Relaxed structures: P-4m2 Ga2AsP(100) [zincblende (110)] on P4mm BaTiO3(110)

1 cell of Ga2AsP(100) on 1 of BaTiO3(110), with [010] along [001]; the film is strained by +3.2% and +1.1% in the plane and −0.8% along its normal. The learned potential PET-MAD placed the film on the substrate, for up to three pairs of terminations. DFT then relaxed up to 6 Å on each side of the interface, with the rest of the substrate held and the rest of the film rigid, and the same atoms of each slab alone.

The strained slab of P-4m2 Ga2AsP(100) [zincblende (110)] alone (6 As, 12 Ga and 6 P atoms), relaxed in r2SCAN+rVV10:
24
Lattice="4.0379 0 0 0 5.6231 0 0 0 35.84" pbc="T T F"
P 3.94 3.923 7.055
Ga 1.919 2.806 7.579
As 1.926 0.945 9.117
Ga 3.946 5.149 9.089
Ga 1.923 2.442 11.077
P 3.942 3.786 11.07
As 1.921 0.956 13.011
Ga 3.94 5.156 13.009
P 3.941 3.766 14.95
Ga 1.923 2.427 14.952
As 1.921 0.956 16.893
Ga 3.94 5.156 16.891
Ga 1.923 2.427 18.834
P 3.941 3.766 18.832
As 1.921 0.956 20.775
Ga 3.94 5.156 20.773
Ga 1.923 2.427 22.716
P 3.941 3.766 22.714
Ga 3.942 5.169 24.632
As 1.922 0.985 24.681
P 3.94 3.757 26.571
Ga 1.923 2.424 26.697
Ga 3.934 5.56 28.076
As 1.914 1.102 28.785

The interface (6 As, 7 Ba, 12 Ga, 21 O, 6 P and 7 Ti atoms), relaxed in r2SCAN+rVV10:
59
Lattice="4.0379 0 0 0 5.6231 0 0 0 56" pbc="T T F"
O 1.973 1.396 6.756
Ba 4.036 5.618 7.777
O 3.964 2.929 7.939
Ti 2.059 2.592 8.02
O 1.956 4.353 9.263
O 1.985 1.456 9.427
Ti 2.103 5.542 10.733
O 3.947 5.612 10.73
Ba 0.016 2.79 10.776
O 1.974 1.406 12.158
O 1.974 4.217 12.158
Ba 0.013 0 13.564
Ti 2.087 2.812 13.564
O 3.953 2.812 13.564
O 1.974 1.406 14.97
O 1.974 4.217 14.97
Ti 2.087 0 16.376
O 3.953 0 16.376
Ba 0.013 2.812 16.376
O 1.974 1.406 17.782
O 1.974 4.217 17.782
Ba 0.013 0 19.187
Ti 2.087 2.812 19.187
O 3.953 2.812 19.187
O 1.97 1.437 20.59
O 1.978 4.237 20.636
O 3.939 0.029 22.016
Ba 0.019 2.828 21.962
Ti 2.107 5.597 22.014
O 1.972 1.485 23.365
O 1.944 4.401 23.527
O 3.939 2.912 24.642
Ti 2.107 2.748 24.662
Ba 0.009 0.12 25.029
O 1.942 1.654 26.136
As 3.905 3.909 27.692
Ga 1.891 2.521 27.897
P 1.892 0.991 29.706
Ga 3.911 5.287 29.674
Ga 1.897 2.398 31.631
As 3.915 3.822 31.638
P 1.898 1.012 33.575
Ga 3.918 5.297 33.577
Ga 1.897 2.402 35.516
As 3.915 3.826 35.518
P 1.898 1.012 37.457
Ga 3.918 5.297 37.459
Ga 1.897 2.402 39.398
As 3.915 3.826 39.4
P 1.898 1.012 41.339
Ga 3.918 5.297 41.341
Ga 1.897 2.402 43.28
As 3.915 3.826 43.282
P 1.897 1.032 45.219
Ga 3.918 5.31 45.216
Ga 1.897 2.394 47.199
As 3.914 3.813 47.174
Ga 3.91 0.048 48.712
P 1.89 1.169 49.233

The strained slab of P-4m2 Ga2AsP(100) [zincblende (110)] alone (6 As, 12 Ga and 6 P atoms), relaxed in r2SCAN+rVV10:
24
Lattice="4.0379 0 0 0 5.6231 0 0 0 35.84" pbc="T T F"
As 3.933 3.939 7.053
Ga 1.914 2.782 7.778
Ga 3.934 5.264 9.141
P 1.916 0.974 9.264
Ga 1.916 2.38 11.21
As 3.935 3.818 11.156
P 1.914 0.984 13.126
Ga 3.934 5.269 13.129
Ga 1.913 2.374 15.068
As 3.931 3.798 15.069
P 1.914 0.984 17.008
Ga 3.934 5.269 17.011
Ga 1.913 2.374 18.95
As 3.931 3.798 18.951
P 1.914 0.984 20.89
Ga 3.934 5.269 20.893
Ga 1.913 2.374 22.832
As 3.931 3.798 22.834
P 1.913 1.004 24.77
Ga 3.934 5.282 24.767
As 3.93 3.785 26.726
Ga 1.913 2.365 26.75
Ga 3.926 0.02 28.264
P 1.906 1.14 28.785
